Relaxed structures from a DFT study of the aqueous cleavage of the Ge-Ge bond of Ge(GeH3)2F-GeH3 (a cluster model of germanium) by OH⁻; 3 further explicit waters

They can include metastable forms and fragments. Learned potentials proposed many of the starting structures.

The reactants' complex (1 F, 4 Ge, 16 H and 4 O atoms, charge -1, singlet), relaxed in B3LYP-D4 in a continuum of water:
25
pbc="F F F"
F -0.392 2.914 -2.173
Ge 0.221 1.463 -1.131
Ge 2.622 1.709 -1.486
Ge -0.694 2.184 1.016
Ge -0.93 -0.319 -2.344
O -0.651 -3.97 -0.1
O -0.986 -1.689 1.127
O 1.107 -0.52 0.253
O -0.601 -0.839 3.579
H 2.919 2.989 -2.298
H 3.358 1.804 -0.134
H 3.18 0.498 -2.26
H -2.009 1.442 1.33
H 0.306 1.913 2.159
H -0.99 3.699 0.971
H -0.075 -1.597 -2.412
H -2.276 -0.658 -1.671
H -1.218 0.162 -3.783
H -1.043 -4.647 0.469
H -0.811 -3.093 0.388
H -1.744 -1.227 0.741
H 0.258 -0.991 0.615
H 1.547 -0.154 1.034
H -0.326 0.084 3.477
H -0.772 -1.156 2.631

The products' complex (1 F, 4 Ge, 16 H and 4 O atoms, charge -1, singlet), relaxed in B3LYP-D4 in a continuum of water:
25
pbc="F F F"
F 2.023 2.123 2.179
Ge 1.186 1.112 0.875
Ge 0.245 2.845 -0.594
Ge 3.042 -0.28 0.061
Ge -0.463 -1.014 -2.237
O -0.035 0.217 1.739
O -2.514 0.804 1.21
O -0.203 -2.362 1.435
O -2.977 -1.974 1.159
H 0.027 4.152 0.2
H -1.113 2.385 -1.162
H 1.195 3.143 -1.772
H 4.147 -0.361 1.137
H 2.552 -1.707 -0.25
H 3.651 0.324 -1.22
H -1.684 -0.551 -1.431
H 0.005 -2.39 -1.73
H -0.838 -1.123 -3.727
H 0.678 0.003 -2.075
H -2.516 1.177 0.316
H -1.533 0.621 1.407
H -0.08 -1.359 1.538
H 0.17 -2.567 0.564
H -2.029 -2.228 1.237
H -2.936 -0.992 1.14
